Relaxed structures from a DFT study of a free-standing (110) film of 8 cation layers cut from cubic (Fm-3m) ZrO2; with 2 H2O taken up on each face per 36 Å² cell

They can include metastable forms, forms that only their symmetry keeps from distorting, and reference structures, such as a clean host or a free molecule. Many lattices were held, and may come from another functional. Learned potentials proposed many of the starting structures, and made any amorphous part.

A film (8 H, 36 O and 16 Zr atoms), relaxed in r2SCAN+rVV10:
60
Lattice="5.0797 0 0 0 7.1838 0 0 0 31.9" pbc="T T F"
H 0.333 0.647 7.02
H 4.712 4.233 7.019
O 4.601 3.472 7.597
O 0.445 7.069 7.595
H 3.162 1.568 8.413
H 1.895 5.16 8.41
O 3.661 1.481 9.233
O 1.395 5.073 9.229
Zr 5.016 3.471 9.547
Zr 0.041 7.064 9.548
O 1.091 1.794 9.746
O 3.966 5.385 9.745
O 3.738 3.274 11.169
O 1.32 6.866 11.169
Zr 2.435 1.684 11.281
Zr 2.622 5.275 11.278
O 3.859 0.166 11.45
O 1.199 3.758 11.451
O 1.237 1.605 12.948
O 3.815 5.197 12.945
Zr 0.009 3.546 13.177
Zr 5.044 7.137 13.176
O 3.81 1.905 13.378
O 1.239 5.496 13.383
O 3.803 6.976 14.845
O 1.246 3.383 14.852
Zr 2.558 1.789 14.992
Zr 2.496 5.381 14.994
O 3.812 3.796 15.143
O 1.241 0.202 15.151
O 3.822 1.693 16.617
O 1.252 5.278 16.639
Zr 5.076 0.027 16.841
Zr 5.052 3.622 16.838
O 1.253 1.967 17.04
O 3.807 5.556 17.02
O 3.795 3.47 18.533
O 1.207 7.045 18.563
Zr 2.515 1.856 18.657
Zr 2.548 5.458 18.652
O 3.784 0.255 18.759
O 1.231 3.859 18.798
O 3.901 5.402 20.208
O 1.411 1.76 20.373
Zr 5.048 0.086 20.493
Zr 5.053 3.71 20.485
O 3.987 1.954 20.619
O 1.281 5.569 20.753
O 3.64 7.15 22.098
O 3.66 3.825 22.222
Zr 2.682 1.888 22.257
O 1.117 3.462 22.4
Zr 2.541 5.481 22.356
O 1.087 0.383 22.507
H 0.444 3.49 23.095
H 0.476 0.375 23.252
O 3.107 1.837 24.197
O 2.092 5.46 24.282
H 3.111 2.594 24.788
H 2.105 6.211 24.881

A film (8 H, 36 O and 16 Zr atoms), relaxed in r2SCAN+rVV10:
60
Lattice="5.0797 0 0 0 7.1838 0 0 0 32" pbc="T T F"
H 0.301 6.878 6.981
H 4.507 4.902 7.612
O 4.225 3.94 7.724
O 0.09 6.381 7.775
H 3.259 3.943 7.863
H 1.564 5.136 8.662
O 1.699 4.363 9.23
O 3.686 1.648 9.393
O 1.083 1.727 9.614
Zr 4.927 0.039 9.676
Zr 4.91 3.322 9.78
O 4.189 5.314 10.141
O 1.649 6.757 10.658
Zr 2.4 1.564 11.173
Zr 2.473 5.064 11.342
O 3.702 3.196 11.519
O 1.155 3.427 11.547
O 4.138 0.396 11.615
O 1.662 1.043 13.041
O 3.702 5.32 13.039
O 1.178 5.493 13.174
Zr 4.987 3.654 13.287
Zr 4.957 7.13 13.426
O 4.237 1.885 13.935
O 1.718 3.357 14.386
Zr 2.419 5.284 14.914
Zr 2.421 1.572 15.023
O 4.285 4.243 15.248
O 3.7 6.942 15.159
O 1.153 7.078 15.291
O 3.692 1.9 16.711
O 1.16 2.035 16.841
O 1.745 4.734 16.753
Zr 4.961 0.221 16.977
Zr 4.96 3.694 17.087
O 4.257 5.621 17.614
O 1.697 7.093 18.064
Zr 2.416 1.848 18.574
Zr 2.447 5.324 18.715
O 3.718 3.484 18.826
O 4.2 0.75 18.959
O 1.162 3.658 18.963
O 1.597 1.396 20.385
O 3.695 5.549 20.455
O 1.162 5.781 20.482
Zr 5.013 3.912 20.659
Zr 4.94 0.229 20.826
O 4.187 2.219 21.339
O 1.65 3.663 21.857
Zr 2.37 5.655 22.222
Zr 2.387 1.754 22.324
O 3.623 0.066 22.386
O 1.146 0.146 22.609
O 4.237 4.613 22.775
H 4.098 3.839 23.342
H 0.711 5.028 24.129
O 2.629 2.595 24.225
O 1.677 5.035 24.275
H 1.961 4.074 24.388
H 2.837 2.096 25.019

A film (8 H, 36 O and 16 Zr atoms), relaxed in r2SCAN+rVV10:
60
Lattice="5.0797 0 0 0 7.1838 0 0 0 32" pbc="T T F"
H 4.259 3.965 7.021
H 4.95 1.543 7.396
O 4.548 3.337 7.686
O 0.114 0.671 7.756
H 1.954 2.314 8.559
H 1.998 5.374 8.79
O 1.755 2.818 9.356
O 1.199 5.414 9.351
O 3.74 5.539 9.391
Zr 4.977 0.017 9.579
Zr 4.866 3.751 9.625
O 4.192 1.844 10.139
O 1.699 0.364 10.62
Zr 2.463 5.624 11.217
Zr 2.427 2.143 11.326
O 1.128 3.84 11.506
O 3.679 3.944 11.49
O 4.219 6.72 11.597
O 3.7 1.835 13.007
O 1.73 6.185 13.038
O 1.171 1.707 13.11
Zr 4.975 3.525 13.228
Zr 4.96 0.056 13.405
O 4.268 5.297 13.918
O 1.736 3.832 14.332
Zr 2.428 1.903 14.871
Zr 2.434 5.609 15.006
O 3.708 0.24 15.144
O 4.298 2.932 15.21
O 1.162 0.119 15.257
O 1.77 2.459 16.713
O 3.711 5.278 16.679
O 1.176 5.151 16.801
Zr 4.975 6.965 16.943
Zr 4.975 3.488 17.046
O 4.284 1.566 17.589
O 1.721 0.092 18.023
Zr 2.434 5.336 18.537
Zr 2.463 1.863 18.677
O 3.734 3.701 18.791
O 1.179 3.53 18.923
O 4.222 6.431 18.922
O 1.619 5.791 20.346
O 1.179 1.404 20.441
O 3.712 1.633 20.415
Zr 5.029 3.271 20.618
Zr 4.958 6.956 20.788
O 4.21 4.965 21.305
O 1.669 3.522 21.818
Zr 2.389 1.53 22.181
Zr 2.406 5.43 22.284
O 3.642 7.118 22.348
O 1.165 7.041 22.568
O 4.259 2.571 22.728
H 4.127 3.342 23.299
H 0.75 2.144 24.116
O 1.718 2.145 24.241
O 2.646 4.589 24.186
H 1.996 3.11 24.352
H 2.859 5.087 24.979
